Relaxed structures from a DFT study of AlMeCl2 adsorbed on bare Mo(110)

They can include metastable forms and reference structures, such as a clean host or a free molecule. Learned potentials proposed many of the starting structures, and made any amorphous part.

A slab (AlCCl2H3Mo64), relaxed in r2SCAN+rVV10 with the first 32 atoms held:
71
Lattice="10.8912 0 0 -3.6304 10.2683 0 0 0 28" pbc="T T F"
Mo 0.908 1.284 5
Mo 3.63 1.284 5
Mo 6.353 1.284 5
Mo 9.076 1.284 5
Mo 0 3.851 5
Mo 2.723 3.851 5
Mo 5.446 3.851 5
Mo 8.168 3.851 5
Mo -0.908 6.418 5
Mo 1.815 6.418 5
Mo 4.538 6.418 5
Mo 7.261 6.418 5
Mo -1.815 8.985 5
Mo 0.908 8.985 5
Mo 3.63 8.985 5
Mo 6.353 8.985 5
Mo 0 0 7.223
Mo 2.723 0 7.223
Mo 5.446 0 7.223
Mo 8.168 0 7.223
Mo -0.908 2.567 7.223
Mo 1.815 2.567 7.223
Mo 4.538 2.567 7.223
Mo 7.261 2.567 7.223
Mo -1.815 5.134 7.223
Mo 0.908 5.134 7.223
Mo 3.63 5.134 7.223
Mo 6.353 5.134 7.223
Mo -2.723 7.701 7.223
Mo 0 7.701 7.223
Mo 2.723 7.701 7.223
Mo 5.446 7.701 7.223
Mo 3.621 1.277 9.449
Mo 5.432 3.839 9.448
Mo 4.54 6.415 9.441
Mo 7.287 6.439 9.413
Mo 0.904 1.289 9.46
Mo 6.352 1.29 9.467
Mo 9.064 1.292 9.465
Mo 2.73 3.846 9.457
Mo -0.006 3.855 9.462
Mo 8.178 3.851 9.451
Mo -0.903 6.415 9.454
Mo 1.828 6.406 9.466
Mo -1.81 8.995 9.458
Mo 0.91 8.982 9.457
Mo 3.632 8.98 9.453
Mo 6.35 8.985 9.456
Mo 6.374 5.18 11.51
Mo 1.813 2.545 11.572
Mo 4.507 2.574 11.615
Mo 9.955 2.562 11.595
Mo 0.884 5.13 11.578
Mo 9.064 5.128 11.609
Mo -2.717 7.687 11.573
Mo -0.015 7.696 11.587
Mo 2.729 7.703 11.574
Mo 5.443 7.709 11.594
Mo 1.816 10.235 11.564
Mo -0.921 10.258 11.583
Mo 4.545 10.251 11.591
Mo 7.249 10.267 11.592
Mo 7.261 2.53 11.67
Mo 3.644 5.122 11.713
Cl 5.748 2.376 13.857
Al 5.515 4.809 13.972
Cl 3.245 5.114 14.226
H 7.359 4.953 15.722
C 6.301 5.224 15.703
H 6.227 6.297 15.9
H 5.793 4.694 16.512

A slab (AlCCl2H3Mo64), relaxed in r2SCAN+rVV10 with the first 32 atoms held:
71
Lattice="10.8912 0 0 -3.6304 10.2683 0 0 0 28" pbc="T T F"
Mo 0.908 1.284 5
Mo 3.63 1.284 5
Mo 6.353 1.284 5
Mo 9.076 1.284 5
Mo 0 3.851 5
Mo 2.723 3.851 5
Mo 5.446 3.851 5
Mo 8.168 3.851 5
Mo -0.908 6.418 5
Mo 1.815 6.418 5
Mo 4.538 6.418 5
Mo 7.261 6.418 5
Mo -1.815 8.985 5
Mo 0.908 8.985 5
Mo 3.63 8.985 5
Mo 6.353 8.985 5
Mo 0 0 7.223
Mo 2.723 0 7.223
Mo 5.446 0 7.223
Mo 8.168 0 7.223
Mo -0.908 2.567 7.223
Mo 1.815 2.567 7.223
Mo 4.538 2.567 7.223
Mo 7.261 2.567 7.223
Mo -1.815 5.134 7.223
Mo 0.908 5.134 7.223
Mo 3.63 5.134 7.223
Mo 6.353 5.134 7.223
Mo -2.723 7.701 7.223
Mo 0 7.701 7.223
Mo 2.723 7.701 7.223
Mo 5.446 7.701 7.223
Mo 3.621 1.271 9.423
Mo 6.353 1.272 9.443
Mo -0.016 3.842 9.426
Mo 5.448 3.84 9.427
Mo -1.799 8.986 9.432
Mo 3.634 9.002 9.422
Mo 0.904 1.283 9.459
Mo 9.066 1.289 9.453
Mo 2.708 3.86 9.463
Mo 8.167 3.856 9.456
Mo -0.901 6.419 9.463
Mo 1.828 6.414 9.47
Mo 4.539 6.421 9.473
Mo 7.263 6.427 9.451
Mo 0.918 8.978 9.463
Mo 6.36 8.984 9.468
Mo -0.003 0.019 11.571
Mo 2.734 0.01 11.572
Mo 8.165 0.017 11.579
Mo 4.509 2.534 11.563
Mo 1.815 2.567 11.582
Mo 7.242 2.601 11.647
Mo 9.975 2.572 11.591
Mo -1.716 5.074 11.592
Mo 0.898 5.141 11.629
Mo -2.696 7.673 11.617
Mo -0.096 7.747 11.598
Mo 2.735 7.708 11.627
Mo 5.371 7.772 11.611
Mo 1.841 10.254 11.598
Mo 3.707 5.051 11.674
Mo 6.379 5.162 11.658
Cl 2.325 6.063 13.524
Cl 6.73 6.892 13.521
Al 5.48 3.667 13.68
C 5.482 3.905 15.619
H 5.024 4.86 15.889
H 6.5 3.895 16.015
H 4.918 3.11 16.113

A slab (AlCCl2H3Mo64), relaxed in r2SCAN+rVV10 with the first 32 atoms held:
71
Lattice="10.8912 0 0 -3.6304 10.2683 0 0 0 28" pbc="T T F"
Mo 0.908 1.284 5
Mo 3.63 1.284 5
Mo 6.353 1.284 5
Mo 9.076 1.284 5
Mo 0 3.851 5
Mo 2.723 3.851 5
Mo 5.446 3.851 5
Mo 8.168 3.851 5
Mo -0.908 6.418 5
Mo 1.815 6.418 5
Mo 4.538 6.418 5
Mo 7.261 6.418 5
Mo -1.815 8.985 5
Mo 0.908 8.985 5
Mo 3.63 8.985 5
Mo 6.353 8.985 5
Mo 0 0 7.223
Mo 2.723 0 7.223
Mo 5.446 0 7.223
Mo 8.168 0 7.223
Mo -0.908 2.567 7.223
Mo 1.815 2.567 7.223
Mo 4.538 2.567 7.223
Mo 7.261 2.567 7.223
Mo -1.815 5.134 7.223
Mo 0.908 5.134 7.223
Mo 3.63 5.134 7.223
Mo 6.353 5.134 7.223
Mo -2.723 7.701 7.223
Mo 0 7.701 7.223
Mo 2.723 7.701 7.223
Mo 5.446 7.701 7.223
Mo -0.013 3.818 9.414
Mo 2.729 3.839 9.445
Mo -0.907 6.416 9.445
Mo 3.633 8.996 9.45
Mo 0.908 1.28 9.45
Mo 3.627 1.289 9.458
Mo 6.347 1.285 9.457
Mo 9.067 1.275 9.458
Mo 5.434 3.859 9.463
Mo 8.168 3.854 9.455
Mo 1.818 6.437 9.455
Mo 4.53 6.417 9.468
Mo 7.266 6.416 9.453
Mo -1.798 8.974 9.466
Mo 0.915 8.979 9.46
Mo 6.354 8.984 9.456
Mo 0.874 5.081 11.493
Mo 0.002 0.01 11.587
Mo 2.718 0.03 11.566
Mo 5.465 0.007 11.574
Mo 8.169 0.015 11.583
Mo -0.896 2.565 11.57
Mo 1.817 2.576 11.607
Mo 4.532 2.594 11.591
Mo 7.258 2.578 11.59
Mo 6.373 5.137 11.589
Mo 9.07 5.138 11.607
Mo -2.72 7.692 11.573
Mo 2.705 7.728 11.619
Mo 5.477 7.713 11.565
Mo 3.662 5.145 11.67
Mo 0.005 7.695 11.757
H -0.532 8.71 13.633
Al 0.877 6.158 13.89
Cl 3.275 6.594 13.85
C 0.018 7.963 14.252
H 0.776 8.546 14.78
H -0.74 7.619 14.964
Cl 0.705 5.021 15.671

A slab (AlCCl2H3Mo64), relaxed in r2SCAN+rVV10 with the first 32 atoms held:
71
Lattice="10.8912 0 0 -3.6304 10.2683 0 0 0 28" pbc="T T F"
Mo 0.908 1.284 5
Mo 3.63 1.284 5
Mo 6.353 1.284 5
Mo 9.076 1.284 5
Mo 0 3.851 5
Mo 2.723 3.851 5
Mo 5.446 3.851 5
Mo 8.168 3.851 5
Mo -0.908 6.418 5
Mo 1.815 6.418 5
Mo 4.538 6.418 5
Mo 7.261 6.418 5
Mo -1.815 8.985 5
Mo 0.908 8.985 5
Mo 3.63 8.985 5
Mo 6.353 8.985 5
Mo 0 0 7.223
Mo 2.723 0 7.223
Mo 5.446 0 7.223
Mo 8.168 0 7.223
Mo -0.908 2.567 7.223
Mo 1.815 2.567 7.223
Mo 4.538 2.567 7.223
Mo 7.261 2.567 7.223
Mo -1.815 5.134 7.223
Mo 0.908 5.134 7.223
Mo 3.63 5.134 7.223
Mo 6.353 5.134 7.223
Mo -2.723 7.701 7.223
Mo 0 7.701 7.223
Mo 2.723 7.701 7.223
Mo 5.446 7.701 7.223
Mo 3.621 1.27 9.423
Mo 2.712 3.847 9.443
Mo 5.434 3.849 9.427
Mo 0.016 3.859 9.422
Mo -1.82 9 9.432
Mo 3.628 8.967 9.426
Mo 0.898 1.291 9.463
Mo 6.367 1.273 9.463
Mo 9.069 1.294 9.469
Mo 8.172 3.853 9.473
Mo -0.911 6.424 9.468
Mo 1.824 6.409 9.453
Mo 4.543 6.418 9.456
Mo 7.269 6.423 9.451
Mo 0.908 8.981 9.459
Mo 6.353 8.992 9.463
Mo 2.729 0.014 11.572
Mo 5.446 -0.001 11.582
Mo 4.516 2.528 11.563
Mo -0.905 2.581 11.627
Mo 1.793 2.586 11.597
Mo -1.723 5.087 11.611
Mo 0.925 5.136 11.578
Mo 3.669 5.127 11.648
Mo 0.019 7.705 11.571
Mo 2.731 7.695 11.591
Mo 8.133 7.716 11.617
Mo 5.356 7.774 11.592
Mo -3.555 10.193 11.599
Mo 4.548 10.261 11.629
Mo 7.157 2.611 11.673
Mo 6.371 5.168 11.657
Cl 8.571 1.646 13.524
Cl 7.885 6.074 13.522
Al 5.264 3.821 13.68
C 5.5 3.901 15.617
H 6.52 3.62 15.891
H 5.316 4.911 15.993
H 4.814 3.22 16.126

A slab (AlCCl2H3Mo64), relaxed in rev-vdW-DF2 with the first 32 atoms held:
71
Lattice="10.9054 0 0 -3.6351 10.2817 0 0 0 28.0364" pbc="T T F"
Mo 0.909 1.286 5.007
Mo 3.635 1.286 5.007
Mo 6.361 1.286 5.007
Mo 9.088 1.286 5.007
Mo 0 3.856 5.007
Mo 2.727 3.856 5.007
Mo 5.453 3.856 5.007
Mo 8.179 3.856 5.007
Mo -0.909 6.426 5.007
Mo 1.817 6.426 5.007
Mo 4.544 6.426 5.007
Mo 7.27 6.426 5.007
Mo -1.817 8.997 5.007
Mo 0.909 8.997 5.007
Mo 3.635 8.997 5.007
Mo 6.361 8.997 5.007
Mo 0 0 7.232
Mo 2.727 0 7.232
Mo 5.453 0 7.232
Mo 8.179 0 7.232
Mo -0.909 2.57 7.232
Mo 1.817 2.57 7.232
Mo 4.544 2.57 7.232
Mo 7.27 2.57 7.232
Mo -1.817 5.141 7.232
Mo 0.909 5.141 7.232
Mo 3.635 5.141 7.232
Mo 6.361 5.141 7.232
Mo -2.727 7.711 7.232
Mo 0 7.711 7.232
Mo 2.727 7.711 7.232
Mo 5.453 7.711 7.232
Mo 7.296 6.446 9.425
Mo 0.906 1.291 9.47
Mo 3.625 1.278 9.46
Mo 6.36 1.293 9.478
Mo 9.075 1.294 9.475
Mo 5.44 3.843 9.457
Mo -0.005 3.859 9.472
Mo 2.734 3.851 9.468
Mo 8.188 3.856 9.461
Mo -0.905 6.423 9.464
Mo 1.83 6.415 9.476
Mo 4.544 6.422 9.453
Mo -1.814 9.006 9.469
Mo 0.91 8.994 9.468
Mo 3.637 8.993 9.464
Mo 6.357 8.995 9.466
Mo 6.384 5.184 11.527
Mo 1.813 2.548 11.589
Mo 4.511 2.585 11.629
Mo 9.97 2.567 11.609
Mo 0.885 5.135 11.588
Mo 9.077 5.138 11.62
Mo -2.718 7.699 11.59
Mo -0.015 7.707 11.6
Mo 2.733 7.713 11.587
Mo 5.451 7.722 11.606
Mo 1.814 10.249 11.577
Mo -0.921 10.271 11.599
Mo 4.551 10.265 11.606
Mo 7.258 10.28 11.604
Mo 7.275 2.531 11.68
Mo 3.648 5.128 11.719
Cl 5.78 2.414 13.852
Al 5.503 4.915 13.995
Cl 3.2 5.185 14.225
H 7.324 5.032 15.786
C 6.255 5.295 15.761
H 6.161 6.369 15.983
H 5.734 4.731 16.549

A slab (AlCCl2H3Mo64), relaxed in vdW-DF2 with the first 32 atoms held:
71
Lattice="11.1831 0 0 -3.7277 10.5435 0 0 0 28.7504" pbc="T T F"
Mo 0.932 1.318 5.134
Mo 3.727 1.318 5.134
Mo 6.523 1.318 5.134
Mo 9.319 1.318 5.134
Mo 0 3.954 5.134
Mo 2.796 3.954 5.134
Mo 5.592 3.954 5.134
Mo 8.387 3.954 5.134
Mo -0.932 6.59 5.134
Mo 1.864 6.59 5.134
Mo 4.66 6.59 5.134
Mo 7.456 6.59 5.134
Mo -1.864 9.226 5.134
Mo 0.932 9.226 5.134
Mo 3.727 9.226 5.134
Mo 6.523 9.226 5.134
Mo 0 0 7.417
Mo 2.796 0 7.417
Mo 5.592 0 7.417
Mo 8.387 0 7.417
Mo -0.932 2.636 7.417
Mo 1.864 2.636 7.417
Mo 4.66 2.636 7.417
Mo 7.456 2.636 7.417
Mo -1.864 5.272 7.417
Mo 0.932 5.272 7.417
Mo 3.727 5.272 7.417
Mo 6.523 5.272 7.417
Mo -2.796 7.907 7.417
Mo 0 7.907 7.417
Mo 2.796 7.907 7.417
Mo 5.592 7.907 7.417
Mo 0.93 1.324 9.715
Mo 3.717 1.312 9.704
Mo 6.521 1.327 9.725
Mo 9.306 1.328 9.717
Mo 2.806 3.95 9.716
Mo 5.576 3.942 9.712
Mo -0.005 3.957 9.715
Mo 8.392 3.954 9.71
Mo -0.93 6.588 9.706
Mo 1.88 6.577 9.719
Mo 4.661 6.583 9.7
Mo 7.483 6.611 9.668
Mo -1.859 9.236 9.712
Mo 0.933 9.223 9.711
Mo 3.731 9.221 9.705
Mo 6.519 9.226 9.709
Mo 6.544 5.333 11.842
Mo 11.17 0.002 11.901
Mo 1.863 2.61 11.886
Mo 4.622 2.644 11.925
Mo 10.22 2.635 11.905
Mo 0.909 5.26 11.876
Mo 9.301 5.274 11.913
Mo -2.781 7.898 11.885
Mo -0.018 7.9 11.897
Mo 2.806 7.912 11.879
Mo 5.594 7.925 11.9
Mo -0.946 10.528 11.896
Mo 1.855 10.498 11.866
Mo 4.663 10.53 11.902
Mo 7.476 2.588 11.976
Mo 3.739 5.272 12.03
Cl 5.945 2.586 14.274
Al 5.705 5.114 14.399
Cl 3.398 5.3 14.672
H 7.602 5.318 16.116
C 6.538 5.566 16.127
H 6.442 6.64 16.318
H 6.062 5.028 16.951

A slab (AlCCl2H3Mo64), relaxed in rev-vdW-DF2 with the first 32 atoms held:
71
Lattice="10.9054 0 0 -3.6351 10.2817 0 0 0 28.0364" pbc="T T F"
Mo 0.909 1.286 5.007
Mo 3.635 1.286 5.007
Mo 6.361 1.286 5.007
Mo 9.088 1.286 5.007
Mo 0 3.856 5.007
Mo 2.727 3.856 5.007
Mo 5.453 3.856 5.007
Mo 8.179 3.856 5.007
Mo -0.909 6.426 5.007
Mo 1.817 6.426 5.007
Mo 4.544 6.426 5.007
Mo 7.27 6.426 5.007
Mo -1.817 8.997 5.007
Mo 0.909 8.997 5.007
Mo 3.635 8.997 5.007
Mo 6.361 8.997 5.007
Mo 0 0 7.232
Mo 2.727 0 7.232
Mo 5.453 0 7.232
Mo 8.179 0 7.232
Mo -0.909 2.57 7.232
Mo 1.817 2.57 7.232
Mo 4.544 2.57 7.232
Mo 7.27 2.57 7.232
Mo -1.817 5.141 7.232
Mo 0.909 5.141 7.232
Mo 3.635 5.141 7.232
Mo 6.361 5.141 7.232
Mo -2.727 7.711 7.232
Mo 0 7.711 7.232
Mo 2.727 7.711 7.232
Mo 5.453 7.711 7.232
Mo 3.625 1.272 9.432
Mo -0.015 3.848 9.437
Mo 5.456 3.845 9.438
Mo -1.802 8.997 9.443
Mo 3.637 9.013 9.433
Mo 0.905 1.285 9.47
Mo 6.362 1.274 9.454
Mo 9.078 1.29 9.464
Mo 2.711 3.867 9.475
Mo 8.177 3.859 9.466
Mo -0.903 6.427 9.473
Mo 1.83 6.421 9.479
Mo 4.544 6.429 9.486
Mo 7.272 6.435 9.46
Mo 0.92 8.992 9.473
Mo 6.369 8.994 9.48
Mo 0 0.019 11.583
Mo 2.735 0.011 11.589
Mo 8.173 0.019 11.598
Mo 4.518 2.536 11.577
Mo 1.814 2.57 11.594
Mo 9.991 2.575 11.609
Mo -1.719 5.082 11.601
Mo 0.902 5.154 11.646
Mo -2.704 7.679 11.633
Mo 2.725 7.716 11.642
Mo -0.096 7.759 11.606
Mo 5.372 7.787 11.621
Mo 1.842 10.265 11.61
Mo 7.257 2.6 11.656
Mo 3.721 5.056 11.681
Mo 6.395 5.169 11.669
Cl 2.36 6.048 13.546
Cl 6.719 6.91 13.539
Al 5.508 3.664 13.704
C 5.489 3.89 15.655
H 4.909 4.784 15.933
H 6.51 4.006 16.048
H 5.029 3.018 16.145

A slab (AlCCl2H3Mo64), relaxed in vdW-DF2 with the first 32 atoms held:
71
Lattice="11.1831 0 0 -3.7277 10.5435 0 0 0 28.7504" pbc="T T F"
Mo 0.932 1.318 5.134
Mo 3.727 1.318 5.134
Mo 6.523 1.318 5.134
Mo 9.319 1.318 5.134
Mo 0 3.954 5.134
Mo 2.796 3.954 5.134
Mo 5.592 3.954 5.134
Mo 8.387 3.954 5.134
Mo -0.932 6.59 5.134
Mo 1.864 6.59 5.134
Mo 4.66 6.59 5.134
Mo 7.456 6.59 5.134
Mo -1.864 9.226 5.134
Mo 0.932 9.226 5.134
Mo 3.727 9.226 5.134
Mo 6.523 9.226 5.134
Mo 0 0 7.417
Mo 2.796 0 7.417
Mo 5.592 0 7.417
Mo 8.387 0 7.417
Mo -0.932 2.636 7.417
Mo 1.864 2.636 7.417
Mo 4.66 2.636 7.417
Mo 7.456 2.636 7.417
Mo -1.864 5.272 7.417
Mo 0.932 5.272 7.417
Mo 3.727 5.272 7.417
Mo 6.523 5.272 7.417
Mo -2.796 7.907 7.417
Mo 0 7.907 7.417
Mo 2.796 7.907 7.417
Mo 5.592 7.907 7.417
Mo 0.927 1.318 9.714
Mo 3.717 1.303 9.673
Mo 6.522 1.306 9.697
Mo 9.306 1.325 9.707
Mo -0.014 3.949 9.68
Mo 5.598 3.944 9.687
Mo 2.784 3.965 9.722
Mo 8.386 3.958 9.707
Mo -0.925 6.592 9.713
Mo 1.879 6.584 9.734
Mo 4.66 6.593 9.734
Mo 7.457 6.601 9.71
Mo -1.849 9.225 9.687
Mo 0.944 9.22 9.716
Mo 3.728 9.241 9.673
Mo 6.53 9.223 9.727
Mo 0.004 0.026 11.873
Mo 2.806 0.018 11.885
Mo 8.383 0.023 11.894
Mo 1.858 2.632 11.883
Mo 4.628 2.605 11.89
Mo 10.239 2.638 11.906
Mo -1.754 5.207 11.893
Mo 0.91 5.284 11.947
Mo -2.754 7.872 11.934
Mo 2.803 7.924 11.944
Mo -0.112 7.962 11.9
Mo 5.494 7.998 11.917
Mo 1.897 10.517 11.898
Mo 7.438 2.676 11.96
Mo 3.832 5.164 11.986
Mo 6.554 5.288 11.979
Cl 2.438 6.191 13.936
Cl 6.873 7.138 13.932
Al 5.685 3.722 14.039
C 5.64 3.957 16.003
H 4.946 4.759 16.272
H 6.628 4.219 16.39
H 5.309 3.042 16.501
